Relaxed crystal structures

HfNb5 (Cmmm), relaxed in r2SCAN:
{"group": "Cmmm", "cell": {"a": 4.789, "b": 13.97, "c": 3.347}, "sites": [["Hf", "2a", 0, 0, 0], ["Nb", "2c", 0.5, 0, 0.5], ["Nb", "4i", 0, 0.3363, 0], ["Nb", "4j", 0, 0.1769, 0.5]]}

Li2Cu3 (P-1), relaxed in r2SCAN:
{"group": "P-1", "cell": {"a": 4.764, "b": 4.847, "c": 6.23, "alpha": 75.38, "beta": 70.93, "gamma": 86.58}, "sites": [["Li", "2i", 0.096, 0.7944, 0.4062], ["Li", "2i", 0.2016, 0.4485, 0.1092], ["Cu", "1a", 0, 0, 0], ["Cu", "1d", 0.5, 0, 0], ["Cu", "2i", 0.3631, 0.3375, 0.6792], ["Cu", "2i", 0.3964, 0.8299, 0.6899]]}

Li2Cu3 (I4/mmm), relaxed in r2SCAN:
{"group": "I4/mmm", "cell": {"a": 2.519, "c": 19.357}, "sites": [["Cu", "2a", 0, 0, 0], ["Cu", "4e", 0, 0, 0.2038], ["Li", "4e", 0, 0, 0.3979]]}

Ti3Ni13 (P-6m2), relaxed in r2SCAN:
{"group": "P-6m2", "cell": {"a": 5.018, "c": 8.201}, "sites": [["Ti", "1a", 0, 0, 0], ["Ti", "2h", "1/3", "2/3", 0.2465], ["Ni", "1f", "2/3", "1/3", 0.5], ["Ni", "3j", 0.5062, 0.4938, 0], ["Ni", "3k", 0.1608, 0.8392, 0.5], ["Ni", "6n", 0.8322, 0.1678, 0.2523]]}

Ti3Ni13 (P4/mmm), relaxed in PBEsol:
{"group": "P4/mmm", "cell": {"a": 3.536, "c": 14.128}, "sites": [["Ti", "1b", 0, 0, 0.5], ["Ti", "2g", 0, 0, 0.2446], ["Ni", "1a", 0, 0, 0], ["Ni", "1c", 0.5, 0.5, 0], ["Ni", "1d", 0.5, 0.5, 0.5], ["Ni", "2h", 0.5, 0.5, 0.248], ["Ni", "4i", 0, 0.5, 0.1213], ["Ni", "4i", 0, 0.5, 0.374]]}
